Relaxed crystal structures

Th7Au3 (P63mc), relaxed in r2SCAN:
{"group": "P6_3mc", "cell": {"a": 10.239, "c": 6.53}, "sites": [["Th", "2b", "1/3", "2/3", 0], ["Th", "6c", 0.1272, 0.8728, 0.1391], ["Th", "6c", 0.4593, 0.5407, 0.4135], ["Au", "6c", 0.1914, 0.8086, 0.7066]]}

Th6ZrAu3 (P63mc), no spin, relaxed in r2SCAN:
{"group": "P6_3mc", "cell": {"a": 10.051, "c": 6.526}, "sites": [["Zr", "2b", "1/3", "2/3", 0], ["Th", "6c", 0.1291, 0.8709, 0.1217], ["Th", "6c", 0.4613, 0.5387, 0.3912], ["Au", "6c", 0.1966, 0.8034, 0.6968]]}

Th6Au3Sn (P63mc), relaxed in r2SCAN:
{"group": "P6_3mc", "cell": {"a": 9.361, "c": 7.523}, "sites": [["Sn", "2b", "1/3", "2/3", 0], ["Th", "6c", 0.1278, 0.8722, 0.0608], ["Th", "6c", 0.4602, 0.5398, 0.3489], ["Au", "6c", 0.2071, 0.7929, 0.6817]]}

Th6MgAu3 (P63mc), no spin, relaxed in r2SCAN:
{"group": "P6_3mc", "cell": {"a": 10.088, "c": 6.512}, "sites": [["Mg", "2b", "1/3", "2/3", 0], ["Th", "6c", 0.131, 0.869, 0.1787], ["Th", "6c", 0.4605, 0.5395, 0.4437], ["Au", "6c", 0.194, 0.806, 0.7489]]}

La3Th4Pt3 (P63mc), relaxed in r2SCAN:
{"group": "P6_3mc", "cell": {"a": 10.221, "c": 6.461}, "sites": [["Th", "2b", "1/3", "2/3", 0], ["Th", "6c", 0.1266, 0.8734, 0.1959], ["La", "6c", 0.4604, 0.5396, 0.4943], ["Pt", "6c", 0.1858, 0.8142, 0.7702]]}

YTh6Au3 (P63mc), relaxed in r2SCAN:
{"group": "P6_3mc", "cell": {"a": 10.288, "c": 6.425}, "sites": [["Y", "2b", "1/3", "2/3", 0], ["Th", "6c", 0.1292, 0.8708, 0.1704], ["Th", "6c", 0.4593, 0.5407, 0.4414], ["Au", "6c", 0.1902, 0.8098, 0.7315]]}

Th7Ge3 (P63mc), relaxed in LDA:
{"group": "P6_3mc", "cell": {"a": 10.154, "c": 6.063}, "sites": [["Th", "2b", "1/3", "2/3", 0], ["Th", "6c", 0.1267, 0.8733, 0.1818], ["Th", "6c", 0.4707, 0.5293, 0.4152], ["Ge", "6c", 0.193, 0.807, 0.7136]]}

CaTh6Pt3 (P63mc), no spin, relaxed in r2SCAN:
{"group": "P6_3mc", "cell": {"a": 10.28, "c": 6.295}, "sites": [["Ca", "2b", "1/3", "2/3", 0], ["Th", "6c", 0.1302, 0.8698, 0.1851], ["Th", "6c", 0.4586, 0.5414, 0.4934], ["Pt", "6c", 0.1831, 0.8169, 0.7334]]}

Th7Hg3 (P63mc), relaxed in LDA:
{"group": "P6_3mc", "cell": {"a": 10.318, "c": 6.273}, "sites": [["Th", "2b", "1/3", "2/3", 0], ["Th", "6c", 0.1283, 0.8717, 0.1671], ["Th", "6c", 0.4659, 0.5341, 0.3876], ["Hg", "6c", 0.1947, 0.8053, 0.6972]]}

LaTh6Au3 (P63mc), relaxed in r2SCAN:
{"group": "P6_3mc", "cell": {"a": 10.297, "c": 6.509}, "sites": [["La", "2b", "1/3", "2/3", 0], ["Th", "6c", 0.1277, 0.8723, 0.1389], ["Th", "6c", 0.4599, 0.5401, 0.4156], ["Au", "6c", 0.1891, 0.8109, 0.7021]]}

Th6ScHg3 (P63mc), relaxed in r2SCAN:
{"group": "P6_3mc", "cell": {"a": 10.375, "c": 6.431}, "sites": [["Sc", "2b", "1/3", "2/3", 0], ["Th", "6c", 0.1288, 0.8712, 0.1738], ["Th", "6c", 0.4663, 0.5337, 0.3958], ["Hg", "6c", 0.1996, 0.8004, 0.718]]}

Th7Ag3 (P63mc), no spin, relaxed in r2SCAN:
{"group": "P6_3mc", "cell": {"a": 10.178, "c": 6.632}, "sites": [["Th", "2b", "1/3", "2/3", 0], ["Th", "6c", 0.1252, 0.8748, 0.1289], ["Th", "6c", 0.4619, 0.5381, 0.3922], ["Ag", "6c", 0.1963, 0.8037, 0.6962]]}

LiTh6Pt3 (P63mc), no spin, relaxed in r2SCAN:
{"group": "P6_3mc", "cell": {"a": 10.072, "c": 6.344}, "sites": [["Li", "2b", "1/3", "2/3", 0], ["Th", "6c", 0.1302, 0.8698, 0.1953], ["Th", "6c", 0.4617, 0.5383, 0.4982], ["Pt", "6c", 0.186, 0.814, 0.752]]}

BaTh6Pt3 (P63mc), relaxed in r2SCAN:
{"group": "P6_3mc", "cell": {"a": 10.366, "c": 6.36}, "sites": [["Ba", "2b", "1/3", "2/3", 0], ["Th", "6c", 0.1286, 0.8714, 0.1679], ["Th", "6c", 0.4584, 0.5416, 0.4735], ["Pt", "6c", 0.1792, 0.8208, 0.7058]]}

Th7Al3 (P63mc), no spin, relaxed in r2SCAN:
{"group": "P6_3mc", "cell": {"a": 10.568, "c": 6.156}, "sites": [["Th", "2b", "1/3", "2/3", 0], ["Th", "6c", 0.1249, 0.8751, 0.1988], ["Th", "6c", 0.469, 0.531, 0.4063], ["Al", "6c", 0.1926, 0.8074, 0.7123]]}
